Relaxed structures: Pt3Pd on amorphous HfO2

The learned potential PET-MAD made the oxide and the electrode by melting and quenching. DFT then relaxed the atoms toward forces of 0.1 eV/Å.

A periodic stack of oxide and electrode (Hf42O84Pd20Pt61), relaxed in r2SCAN:
207
Lattice="10.5 0 0 0 10.5 0 0 0 26.8091" pbc="T T T"
Hf 6.109 4.045 0.083
Hf 1.062 1.561 0.265
Hf 2.305 4.792 0.255
O 7.885 5.411 0.499
Hf 10.379 8.701 0.626
Hf 7.821 1.199 0.711
O 9.681 2.03 0.991
O 5.995 2.224 1.11
O 0.101 5.004 1.124
O 1.242 10.219 1.137
O 8.989 9.979 1.283
O 1.496 7.818 1.61
O 6.852 7.464 1.714
O 3.989 9.707 1.875
O 1.508 2.623 2.008
O 5.694 4.819 1.982
O 6.706 10.308 1.97
O 2.5 5.49 2.057
O 9.572 7.539 2.115
O 7.925 3.488 2.321
Hf 9.935 3.379 2.613
Hf 7.513 5.62 2.581
Hf 0.812 6.26 2.799
Hf 8.032 8.811 2.815
Hf 2.244 9.281 2.852
O 4.139 1.616 3.076
Hf 5.689 3.094 3.079
Hf 5.318 10.475 3.379
O 9.443 5.249 3.492
O 1.519 0.442 3.745
Hf 2.408 2.496 3.802
O 9.461 2.175 4.125
O 1.147 4.174 4.072
O 7.771 6.998 4.072
O 6.54 1.583 4.163
O 1.343 7.878 4.191
O 9.164 9.73 4.29
O 4.091 3.699 4.366
O 3.863 9.294 4.366
O 6.781 4.316 4.539
O 6.571 9.223 4.473
Hf 10.466 0.652 5.062
Hf 8.814 5.947 5.45
Hf 7.739 2.617 5.538
O 1.389 2.171 5.612
O 5.182 6.454 5.641
O 0.35 5.994 5.833
Hf 4.676 8.342 5.937
Hf 4.85 4.5 6.05
O 9.222 3.969 6.08
Hf 7.927 9.468 6.07
O 8.554 0.874 6.227
Hf 0.892 4.054 6.227
O 9.172 7.848 6.195
Hf 0.871 7.947 6.24
O 0.469 9.885 6.515
O 2.881 4.547 6.646
O 6.044 2.919 6.675
O 2.866 7.968 6.693
O 5.955 9.65 6.816
Pd 6.811 6.358 7.097
Pt 5.551 2.347 8.66
Pd 2.894 2.357 8.794
Pt 2.788 5 8.753
Pt 2.826 7.663 8.809
Pt 5.519 10.217 8.782
Pd 0.306 10.263 8.808
Pd 0.186 5.024 8.882
Pt 5.45 4.975 8.932
Pt 0.297 2.397 8.97
Pt 5.478 7.604 9.038
Pt 0.216 7.652 9.036
Pt 8.181 10.197 9.025
Pt 2.918 10.267 8.951
Pt 8.201 2.316 9.072
Pt 8.101 4.946 9.053
Pt 8.169 7.61 9.085
Pt 4.498 1.089 10.862
Pt 1.805 1.046 11.033
Pt 1.769 3.685 11
Pd 4.398 3.678 10.99
Pt 1.784 6.302 10.985
Pt 1.633 8.919 11.029
Pd 9.695 0.822 11.095
Pt 9.641 3.632 11.141
Pt 4.383 6.304 11.119
Pt 4.384 8.969 11.096
Pt 7.087 0.995 11.188
Pt 7.017 3.617 11.176
Pt 7.036 6.253 11.198
Pd 9.646 6.345 11.166
Pt 7.15 8.884 11.188
Pt 3.231 2.352 13.111
Pt 0.57 2.27 13.198
Pt 0.561 4.899 13.221
Pt 3.191 4.971 13.174
Pt 0.554 7.553 13.229
Pt 3.158 7.604 13.242
Pt 0.542 10.165 13.189
Pd 3.186 10.239 13.173
Pt 5.851 2.292 13.276
Pd 5.814 4.902 13.28
Pd 8.434 4.872 13.313
Pt 5.792 7.55 13.273
Pt 8.438 7.512 13.282
Pt 8.456 10.122 13.307
Pt 5.83 10.191 13.268
Pd 8.456 2.242 13.361
Pd 4.474 2.125 15.49
Pd 1.91 2.2 15.474
Pt 4.509 4.734 15.525
Pt 1.899 4.836 15.518
Pt 4.458 9.993 15.514
Pd 1.867 10.079 15.506
Pt 7.154 4.758 15.642
Pt 9.802 4.877 15.598
Pt 4.502 7.368 15.591
Pt 7.111 7.4 15.584
Pt 1.871 7.475 15.588
Pt 9.755 7.499 15.585
Pt 9.736 10.14 15.617
Pt 9.789 2.266 15.662
Pt 7.108 10.039 15.671
Pt 7.178 2.142 15.822
Pt 5.399 0.747 17.647
Pt 0.746 0.929 17.663
Pt 5.654 3.43 17.69
Pt 0.826 3.624 17.674
Pd 8.533 3.858 17.726
Pt 5.691 6.081 17.732
Pt 8.492 6.633 17.689
Pt 0.563 8.865 17.68
Pt 3.245 4.825 17.836
Pd 0.681 6.247 17.801
Pt 5.787 8.714 17.788
Pd 3.214 7.437 17.919
Pt 8.392 9.399 17.927
Pd 3.071 10.015 17.938
Pd 3.146 2.191 17.997
Pt 7.601 1.519 18.515
O 7.055 5.843 19.345
Pd 9.982 2.267 19.443
O 0.381 6.444 19.833
O 2.734 2.119 20.292
Hf 6.706 7.639 20.368
O 7.452 1.478 20.631
O 9.035 4.039 20.601
Hf 1.758 0.366 20.656
O 4.769 7.361 20.684
Hf 7.067 4.216 20.785
O 1.99 8.788 20.843
O 10.268 10.236 20.832
O 5.222 3.221 20.924
O 8.604 8.248 20.938
Hf 0.334 4.812 20.973
Hf 0.098 8.051 21.027
O 3.881 10.429 20.998
O 6.422 9.594 21.148
Hf 5.512 1.101 21.416
Hf 3.249 3.323 21.745
O 2.363 5.148 21.682
Hf 8.36 10.275 21.75
O 6.841 6.014 21.826
Hf 3.811 8.575 21.773
O 0.92 3.009 21.859
O 0.06 6.197 22.412
O 1.691 0.49 22.729
O 7.259 3.718 22.789
O 4.252 1.947 22.908
O 9.225 1.25 23.011
O 0.159 8.637 23.012
O 6.714 0.79 23.065
O 2.604 7.703 23.404
O 4.393 5.85 23.54
O 4.736 9.099 23.5
O 8.211 9.108 23.496
Hf 0.451 2.062 23.561
Hf 6.391 5.433 23.739
Hf 2.001 5.698 23.695
O 2.53 3.601 23.882
Hf 7.767 2.314 24.214
Hf 1.537 9.506 24.228
Hf 9.504 7.486 24.306
O 9.586 3.289 24.406
O 6.406 7.491 24.379
Hf 6.502 9.683 24.441
O 5.846 3.455 24.811
O 8.207 5.767 24.777
Hf 4.063 2.46 24.925
O 0.27 5.822 24.95
Hf 4.288 7.436 24.883
O 0.72 0.713 25.157
O 5.135 0.735 25.283
O 0.455 8.419 25.481
O 7.691 0.58 25.626
O 2.776 6.141 25.637
O 3.035 9.074 25.614
Hf 9.56 4.551 26.043
O 5.546 5.863 25.982
O 8.706 8.057 26.114
O 7.888 3.101 26.208
O 0.995 3.434 26.169
O 5.58 8.781 26.24
O 2.999 1.376 26.401
Hf 7.005 7.151 26.543
O 3.979 3.76 26.63
Hf 4.135 10.232 26.731

A periodic stack of oxide and electrode (Hf42O84Pd20Pt61), relaxed in r2SCAN:
207
Lattice="10.5 0 0 0 10.5 0 0 0 26.7138" pbc="T T T"
O 3.375 4.011 0.117
O 9.372 0.431 0.236
O 6.633 1.217 0.174
Hf 2.469 2.143 0.313
O 1.262 6.08 0.526
Hf 5.527 7.271 0.544
O 8.108 3.695 0.64
Hf 5.065 0.103 0.706
Hf 6.127 3.12 0.742
O 3.712 6.491 1.036
O 0.984 8.702 1.004
O 3.87 8.904 0.981
O 6.523 9.049 1.159
O 9.346 5.766 1.251
O 9.061 8.53 1.443
O 4.343 1.989 1.474
O 1.749 0.748 1.669
Hf 10.084 3.872 1.659
O 6.87 6.548 1.932
Hf 10.255 10.277 1.876
O 1.656 3.339 1.957
Hf 3.211 4.821 2.12
Hf 0.073 7.129 2.105
O 5.185 4.383 2.25
O 9.969 1.945 2.441
O 6.746 2.507 2.721
O 5.101 0.059 2.775
O 8.39 10.406 2.949
Hf 7.489 8.414 2.966
O 0.494 5.283 3.155
Hf 3.588 9.193 3.222
O 1.92 7.816 3.268
Hf 6.813 4.917 3.438
Hf 1.626 1.796 3.484
O 5.208 8.11 3.579
Hf 4.986 1.919 3.717
O 8.682 3.961 3.657
O 9.235 7.493 3.724
Hf 8.334 1.714 3.792
O 3.249 3.158 3.797
O 3.333 5.703 3.917
O 0.53 10.434 3.893
O 3.189 0.551 4.225
O 6.976 6.53 4.587
O 5.621 4.04 4.796
O 6.582 1.249 4.934
O 0.476 2.644 4.852
Hf 10.451 4.515 4.943
O 7.37 8.962 4.995
Hf 2.21 7.052 5.142
O 3.349 8.741 5.33
Hf 3.738 4.359 5.505
O 9.008 0.93 5.62
Hf 5.477 7.759 5.626
O 0.439 7.996 5.71
O 1.707 5.099 5.794
Hf 8.694 7.343 5.796
Hf 0.104 10.033 5.811
O 4.133 2.154 5.882
O 9.264 5.502 6.14
O 4.116 6.331 6.16
Hf 3.603 0.264 6.401
O 5.38 9.73 6.38
Hf 7.291 10.47 6.445
O 1.614 0.433 6.647
O 8.977 9.201 6.898
O 6.942 7.248 6.99
Pd 8.361 2.591 7.146
Pd 5.659 2.732 7.187
Pd 1.683 1.287 8.756
Pd 1.659 3.944 8.78
Pt 6.893 6.577 8.933
Pd 9.541 6.577 8.868
Pt 9.531 9.253 8.948
Pt 4.298 1.292 8.999
Pt 4.259 3.973 8.987
Pt 1.633 6.549 8.992
Pt 4.229 6.575 8.977
Pt 1.647 9.117 9
Pt 4.263 9.178 9.042
Pd 9.613 1.362 9.128
Pt 6.955 3.955 9.081
Pd 9.606 3.959 9.074
Pt 6.942 1.286 9.186
Pt 6.875 9.225 9.2
Pt 2.788 2.61 10.91
Pt 0.372 0.047 11.049
Pt 2.989 0.011 11.044
Pt 0.388 5.188 11.026
Pt 3.003 5.211 11.043
Pt 8.263 5.3 11.103
Pd 0.343 7.87 11.076
Pd 3.006 7.859 11.141
Pt 8.28 2.653 11.218
Pt 5.638 5.244 11.162
Pd 8.26 7.889 11.163
Pt 8.253 0.009 11.29
Pt 5.541 2.605 11.295
Pt 5.629 7.855 11.25
Pt 5.603 10.486 11.372
Pt 1.841 1.298 13.099
Pt 1.801 3.897 13.097
Pt 9.693 3.937 13.121
Pt 9.71 1.333 13.197
Pt 1.793 6.525 13.206
Pt 9.66 6.589 13.213
Pt 1.788 9.175 13.199
Pd 4.404 3.878 13.348
Pd 7.035 3.92 13.323
Pt 4.426 6.502 13.309
Pt 7.048 6.572 13.335
Pt 9.645 9.208 13.317
Pt 4.417 9.157 13.417
Pt 4.461 1.264 13.492
Pd 7.074 1.319 13.519
Pd 7.031 9.199 13.485
Pt 0.684 2.581 15.218
Pt 8.549 5.233 15.311
Pt 3.317 5.121 15.435
Pt 0.671 5.224 15.354
Pt 0.581 7.849 15.386
Pt 3.243 7.758 15.408
Pd 0.681 10.471 15.396
Pt 3.323 2.517 15.528
Pt 8.555 2.616 15.486
Pt 5.931 5.167 15.453
Pt 8.493 7.875 15.543
Pd 8.528 10.484 15.534
Pt 5.871 7.814 15.602
Pt 3.294 10.409 15.599
Pt 5.95 2.573 15.804
Pt 5.888 10.45 15.861
Pd 10.227 1.478 17.5
Pt 1.83 3.695 17.46
Pt 9.676 4.113 17.535
Pt 1.879 8.895 17.522
Pt 7.653 6.241 17.567
Pt 2.511 6.246 17.687
Pt 10.367 6.757 17.748
Pd 9.721 9.376 17.682
Pt 7.613 1.057 17.812
Pt 2.529 0.924 17.866
Pt 5.113 5.628 17.867
Pt 4.367 8.17 17.894
Pd 4.348 3.013 18.047
Pt 6.95 3.62 18.013
Pd 7.015 8.752 17.979
Pt 5.16 0.208 18.328
Hf 0.653 2.692 19.822
O 10.013 6.611 19.8
O 2.081 1.309 19.944
O 7.136 4.468 19.958
O 7.206 8.233 20.2
Hf 7.945 6.378 20.26
O 5.1 10.478 20.521
O 1.374 4.273 20.796
O 9.657 2.234 20.95
O 4.231 3.05 21.212
Hf 3.568 1.026 21.316
Hf 0.635 6.145 21.477
Hf 5.977 4.125 21.585
Hf 6.563 9.476 21.647
O 8.674 10.05 21.703
O 6.498 6.062 21.849
O 9.114 5.979 21.961
O 2.636 6.241 22.05
O 2.675 9.864 22.349
Hf 8.698 1.445 22.489
O 7.51 3.32 22.506
Hf 2.715 4.018 22.471
O 6.726 0.805 22.621
O 2.186 2.056 22.628
O 0.695 7.925 22.559
O 4.942 8.267 22.693
Hf 2.868 7.977 23.146
O 4.661 4.71 23.156
O 0.596 4.916 23.222
O 7.587 8.352 23.179
Hf 9.628 9.017 23.225
O 4.392 1.024 23.346
Hf 8.891 4.648 23.438
O 10.374 0.378 23.582
Hf 6.237 7.031 23.731
O 9.515 2.82 23.941
Hf 2.615 0.503 24.128
O 7.243 5.335 24.401
O 2.632 3.947 24.515
Hf 5.995 1.085 24.598
O 8.082 0.689 24.735
O 2.097 6.699 24.852
O 2.634 9.095 24.904
O 9.418 8.745 25.144
Hf 4.516 4.664 25.186
O 9.591 5.415 25.234
O 4.747 6.798 25.192
Hf 9.957 1.506 25.344
O 5.659 3.003 25.336
Hf 1.084 5.051 25.331
O 5.925 9.764 25.475
O 1.397 1.182 25.58
O 3.847 0.964 25.901
O 7.2 7.455 25.944
Hf 7.938 9.502 26.225
O 0.347 3.277 26.496
Hf 7.989 5.627 26.459
Hf 2.386 7.785 26.618
O 5.966 5.141 26.684

A periodic stack of oxide and electrode (Hf42O84Pd20Pt61), relaxed in r2SCAN:
207
Lattice="10.5 0 0 0 10.5 0 0 0 26.5413" pbc="T T T"
Hf 1.05 0.406 0.181
O 0.484 8.982 0.229
O 9.265 0.55 0.437
Hf 4.606 5.612 0.462
O 2.819 7.371 0.532
O 7.184 9.108 0.543
Hf 7.689 3.715 0.561
O 9.119 7.335 0.687
O 6.867 5.495 0.8
O 5.333 1.197 1.116
Hf 3.721 2.79 1.136
Hf 0.776 7.222 1.187
O 9.646 3.347 1.365
O 5.239 7.253 1.553
Hf 7.289 7.354 1.605
O 2.44 10.01 1.631
Hf 4.066 8.885 1.847
O 1.78 3.304 1.863
O 0.658 0.947 2.136
O 7.367 2.624 2.193
O 4.341 4.611 2.164
Hf 9.219 1.491 2.326
O 0.51 5.768 2.664
O 7.757 0.276 3.009
O 0.251 8.33 2.965
Hf 5.983 1.38 3.081
O 4.141 2.313 3.119
O 4.977 9.991 3.247
O 7.198 8.204 3.361
Hf 1.358 9.998 3.415
O 2.954 8.175 3.488
Hf 0.906 3.917 3.615
O 7.978 5.789 3.582
O 9.582 2.716 3.974
Hf 4.418 4.141 4.128
O 10.019 0.155 4.274
Hf 10.077 6.84 4.279
O 2.54 4.876 4.402
O 6.293 3.238 4.513
O 4.955 6.067 4.664
O 2.65 0.18 4.841
Hf 8.222 4.087 4.804
Hf 7.937 9.708 4.753
O 10.116 4.926 5.039
Hf 2.975 6.907 5.025
Hf 6.812 6.886 5
O 6.281 0.679 5.094
O 1.283 2.541 5.162
O 8.733 7.873 5.301
Hf 4.491 9.796 5.292
O 1.075 7.15 5.497
O 6.277 8.731 5.672
Hf 9.943 1.492 5.846
O 4.169 3.03 5.855
O 8.179 2.567 6.191
O 7.41 5.361 6.16
O 3.735 8.229 6.2
Hf 2.601 1.742 6.46
Hf 5.979 2.196 6.457
O 8.749 10.446 6.455
O 4.415 0.665 6.781
O 0.936 0.663 6.929
Pd 0.711 5.509 7.215
Pd 6.495 8.622 7.85
Pt 6.937 5.861 8.141
Pt 9.021 9.451 8.264
Pt 1.476 3.357 8.584
Pt 3.041 5.36 8.59
Pt 1.173 9.996 8.61
Pt 4.123 2.96 8.666
Pt 6.805 3.292 8.806
Pt 9.393 6.742 8.767
Pd 4.508 0.027 8.883
Pt 1.551 7.377 9.018
Pt 9.515 3.966 9.052
Pt 7.211 0.614 9.324
Pd 4.427 7.643 9.376
Pt 9.935 1.27 9.627
Pt 2.327 1.42 10.069
Pt 5.17 5.116 10.051
Pt 7.515 8.22 10.12
Pd 10.269 8.754 10.506
Pt 7.902 5.481 10.636
Pt 5.369 1.962 10.749
Pt 2.617 9.201 10.698
Pt 0.222 5.9 10.953
Pt 8.204 2.65 11.071
Pt 5.504 9.677 11.168
Pd 0.529 3.134 11.33
Pt 2.996 6.335 11.283
Pd 3.345 3.575 11.665
Pd 8.425 10.307 11.677
Pt 5.886 6.974 11.818
Pd 0.751 0.271 11.979
Pt 3.573 0.771 12.338
Pt 6.259 4.137 12.317
Pt 8.791 7.456 12.379
Pt 1.126 7.804 12.731
Pt 6.65 1.33 12.913
Pt 9.182 4.58 12.853
Pd 3.892 8.44 12.986
Pt 1.513 5.056 13.177
Pd 9.478 1.831 13.326
Pt 6.785 8.954 13.464
Pt 1.745 2.334 13.639
Pt 4.3 5.609 13.57
Pt 9.759 9.504 13.905
Pd 4.586 2.803 14.021
Pd 7.182 6.066 14.1
Pt 2.048 10.022 14.232
Pt 4.891 0.077 14.552
Pt 7.535 3.272 14.609
Pt 10.065 6.534 14.626
Pt 2.49 7.086 14.987
Pt 7.833 0.497 15.136
Pt 10.493 3.794 15.11
Pt 5.271 7.616 15.317
Pd 2.752 4.3 15.454
Pt 0.242 1.036 15.559
Pt 8.037 8.179 15.649
Pt 5.563 4.712 15.79
Pd 2.978 1.538 15.93
Pt 0.555 8.601 16.097
Pt 5.837 1.959 16.323
Pt 8.443 5.107 16.343
Pt 3.365 9.275 16.448
Pt 6.059 9.73 16.786
Pd 8.927 2.413 16.987
Pd 0.957 5.723 16.966
Pt 3.923 6.211 17.195
Pt 9.284 10.171 17.297
Pt 1.185 3.082 17.494
Pt 3.945 3.439 17.689
Pt 9.331 7.221 17.701
Pt 1.415 0.335 17.861
Pt 6.601 6.398 17.995
Pt 6.697 3.744 18.082
Pd 2.038 7.949 18.203
Pt 4.107 0.622 18.312
Pt 6.96 1.083 18.578
Pd 4.72 8.447 18.711
Pt 7.441 8.882 18.724
Pd 9.302 4.68 18.758
O 0.891 0.189 19.842
O 3.564 4.771 19.777
Hf 1.644 4.88 19.805
O 1.217 6.875 19.83
O 3.849 1.808 20.011
O 9.042 8.355 20.215
Hf 5.239 5.587 20.432
Hf 0.614 8.732 20.429
O 7.654 1.199 20.593
O 1.161 3.031 20.643
O 4.664 7.597 20.676
O 6.09 3.64 20.783
Hf 2.127 1.294 20.956
O 9.392 4.547 20.97
Hf 5.647 1.588 21.069
Hf 8.036 9.752 21.363
Hf 8.97 6.608 21.453
O 7.026 5.818 21.611
O 5.953 10.081 21.56
O 2.127 9.355 21.749
O 1.781 5.099 21.934
Hf 4.232 9.136 21.851
O 0.135 7.534 22.068
O 9.927 9.966 22.092
Hf 7.644 3.853 22.162
O 3.802 0.786 22.289
O 4.529 5.695 22.428
O 7.637 8.016 22.432
Hf 0.373 3.667 22.536
O 6.494 2.227 22.838
O 1.463 1.858 22.863
O 9.153 2.643 23.122
O 9.234 5.431 23.182
Hf 6.207 6.716 23.441
Hf 0.661 8.975 23.484
Hf 2.867 5.337 23.628
O 4.83 8.381 23.57
O 6.685 4.619 23.837
O 3.762 3.338 23.932
O 2.122 7.251 23.996
Hf 2.99 1.387 24.172
O 1.187 4.276 24.299
Hf 5.647 3.023 24.518
O 9.879 7.896 24.592
O 2.373 9.886 24.609
O 4.945 1.071 24.75
O 7.772 10.372 24.814
O 10.329 10.416 24.77
Hf 9.075 1.581 24.862
O 4.493 6.308 25.025
O 7.395 6.974 25.022
Hf 9.164 6.043 25.082
Hf 3.46 8.167 25.188
O 9.03 4.085 25.613
O 0.363 2.127 25.698
O 7.255 2.158 25.756
Hf 8.993 9.136 25.993
Hf 6.139 0.164 26.111
O 2.742 1.614 26.275
O 0.402 5.853 26.316
O 4.601 9.344 26.402
O 5.338 3.676 26.471
Hf 0.846 3.906 26.534
O 2.892 4.472 26.493

A periodic stack of oxide and electrode (Hf42O84Pd20Pt61), relaxed in r2SCAN:
207
Lattice="10.5 0 0 0 10.5 0 0 0 26.6415" pbc="T T T"
Hf 5.861 6.89 0.224
Hf 8.996 9.134 0.168
O 4.815 0.271 0.267
Hf 8.425 4.698 0.28
O 2.074 0.177 0.673
O 7.16 8.637 0.684
O 1.773 5.166 0.946
O 2.361 7.848 0.91
O 4.913 3.303 0.968
O 7.108 1.01 1.054
O 10.229 7.743 1.131
O 7.191 5.844 1.436
O 4.72 8.373 1.365
O 4.321 5.773 1.472
O 0.19 2.064 1.708
O 8.076 3.302 1.913
O 9.711 5.091 1.871
O 9.49 10.019 1.934
Hf 5.872 10.055 1.9
O 2.695 2.928 2.174
Hf 0.833 3.987 2.234
Hf 8.701 1.456 2.386
Hf 2.439 0.924 2.58
Hf 3.407 7.267 2.652
O 4.273 0.4 2.81
Hf 4.407 4.031 2.83
Hf 10.41 8.41 3.009
O 7.248 0.116 3.344
Hf 7.996 5.242 3.326
O 1.339 9.829 3.442
O 1.522 7.169 3.641
O 6.131 4.427 3.699
O 9.082 7.073 3.771
O 3.747 5.698 3.948
O 4.548 8.304 3.964
O 1.395 4.32 4.1
O 1.854 1.516 4.447
O 9.216 1.5 4.388
O 9.067 4.186 4.568
O 4.124 3.095 4.724
O 9.651 9.368 5.044
O 7.147 6.203 5.108
Hf 7.731 0.147 5.24
Hf 1.498 5.916 5.353
Hf 1.046 10.381 5.426
O 5.615 0.384 5.464
Hf 5.212 5.571 5.457
Hf 8.569 7.516 5.743
O 7.06 8.818 5.717
Hf 2.199 3.034 5.769
Hf 4.696 9.07 5.767
O 2.729 9.508 5.942
Hf 9.341 2.943 6
O 7.497 1.969 6.239
Hf 5.303 2.202 6.244
O 3.01 5.006 6.334
O 0.091 7.007 6.262
O 0.51 1.671 6.45
O 0.539 4.242 6.387
O 4.83 7.205 6.536
O 5.735 4.148 6.696
O 3.393 1.854 6.856
Pd 8.053 7.035 8.411
Pt 0.134 7.113 8.421
Pd 8.051 1.779 8.533
Pd 0.24 4.45 8.466
Pt 8.162 4.423 8.499
Pt 0.19 1.79 8.56
Pd 5.449 7.092 8.595
Pt 8.097 9.643 8.585
Pt 0.238 9.692 8.561
Pt 5.556 4.438 8.738
Pd 2.873 4.495 8.669
Pt 2.852 1.821 8.836
Pd 2.783 7.105 8.777
Pt 5.487 9.714 8.769
Pt 5.487 1.783 8.903
Pt 2.858 9.694 8.866
Pt 9.664 5.761 10.594
Pt 9.736 3.129 10.661
Pt 7.006 5.754 10.704
Pt 6.983 8.354 10.742
Pt 9.642 8.375 10.675
Pt 9.738 0.516 10.777
Pt 7.114 3.116 10.81
Pt 7.114 0.469 10.874
Pt 1.845 3.168 10.91
Pt 1.765 5.784 10.903
Pt 4.388 5.769 10.874
Pd 4.367 8.386 10.916
Pt 1.877 0.527 11.019
Pt 4.461 3.129 11.012
Pt 1.756 8.408 10.968
Pt 4.476 0.454 11.132
Pd 8.603 4.491 12.811
Pt 8.486 7.092 12.796
Pt 8.67 1.856 12.934
Pd 5.967 4.507 12.949
Pt 5.841 7.163 12.942
Pt 8.595 9.731 12.931
Pt 0.693 4.474 13.002
Pt 0.595 7.112 13.023
Pt 0.804 1.847 13.06
Pt 6.027 1.833 13.066
Pt 3.321 4.483 13.054
Pd 3.207 7.278 13.086
Pt 0.824 9.727 13.139
Pt 5.834 9.773 13.109
Pd 3.406 1.692 13.202
Pt 7.377 3.179 14.943
Pt 4.694 5.876 15.016
Pd 7.313 5.873 14.984
Pt 7.188 8.536 15.043
Pt 9.979 0.588 15.134
Pt 4.784 3.141 15.065
Pt 10.011 3.205 15.141
Pt 9.92 5.837 15.143
Pt 9.837 8.44 15.129
Pd 2.158 3.113 15.204
Pt 2.045 5.777 15.192
Pt 4.59 8.635 15.2
Pt 2.264 0.468 15.276
Pt 2.003 8.406 15.305
Pt 6.21 0.545 15.556
Pt 8.374 1.892 16.948
Pd 8.411 4.569 17.14
Pt 8.41 9.803 17.067
Pt 3.743 1.763 17.163
Pt 3.673 4.417 17.189
Pt 0.792 4.471 17.238
Pt 3.533 7.089 17.192
Pt 8.301 7.195 17.223
Pt 0.652 9.731 17.319
Pd 1.046 1.797 17.377
Pt 6.057 3.217 17.489
Pt 5.982 5.829 17.521
Pd 0.421 7.13 17.486
Pd 3.455 9.695 17.468
Pd 5.959 8.495 17.722
Pt 5.996 0.625 18.093
Pd 9.764 3.063 18.849
Pt 2.267 5.662 18.998
Pd 8.489 0.697 19.288
O 0.372 7.796 19.598
Hf 7.175 6.53 19.851
O 1.401 1.348 20.007
Hf 1.19 9.589 20.014
O 3.302 9.794 20.105
O 5.374 0.795 20.165
O 4.248 3.278 20.39
Hf 3.332 1.364 20.559
O 8.982 5.871 20.594
O 5.23 7.024 20.553
O 7.337 8.441 20.593
O 6.57 4.616 20.713
O 7.957 2.282 20.828
Hf 5.299 9.168 20.779
O 10.333 3.46 20.851
O 9.962 10.356 20.851
Hf 4.295 5.244 20.975
O 2.299 5.8 21.06
Hf 6.01 2.493 21.302
Hf 0.385 6.688 21.3
Hf 8.525 4.14 21.651
O 1.474 8.413 21.832
Hf 0.203 1.758 21.851
Hf 8.436 9.495 22.057
O 2.092 0.574 22.206
O 6.485 10.225 22.18
O 4.334 1.734 22.381
O 9.494 7.851 22.382
O 4.323 8.898 22.585
O 4.746 4.902 22.822
O 1.59 2.957 23.034
O 9.216 0.643 23.085
O 6.899 2.969 23.097
O 7.677 5.46 23.114
O 10.445 5.648 23.094
O 9.519 3.141 23.216
Hf 2.428 9.353 23.323
O 7.575 8.569 23.898
Hf 3.042 1.849 23.97
Hf 5.793 9.622 24.041
Hf 8.853 6.843 24.085
Hf 6.154 4.626 24.201
Hf 0.573 4.174 24.399
Hf 8.447 1.868 24.484
O 1.43 0.538 24.595
O 3.851 10.463 24.554
O 6.683 0.789 24.846
O 4.516 2.953 25.016
O 2.157 8.315 25.05
O 2.055 5.455 25.115
O 9.967 8.072 25.332
O 7.364 6.119 25.548
O 5.089 8.294 25.459
O 4.896 5.507 25.628
O 2.038 2.876 25.701
O 9.917 2.919 25.668
O 7.264 3.366 25.704
O 9.908 5.525 25.664
O 9.373 0.453 25.94
Hf 0.712 1.331 26.27
Hf 1.036 6.943 26.255
Hf 5.805 1.954 26.411
Hf 3.395 4.416 26.397
Hf 3.463 9.249 26.429
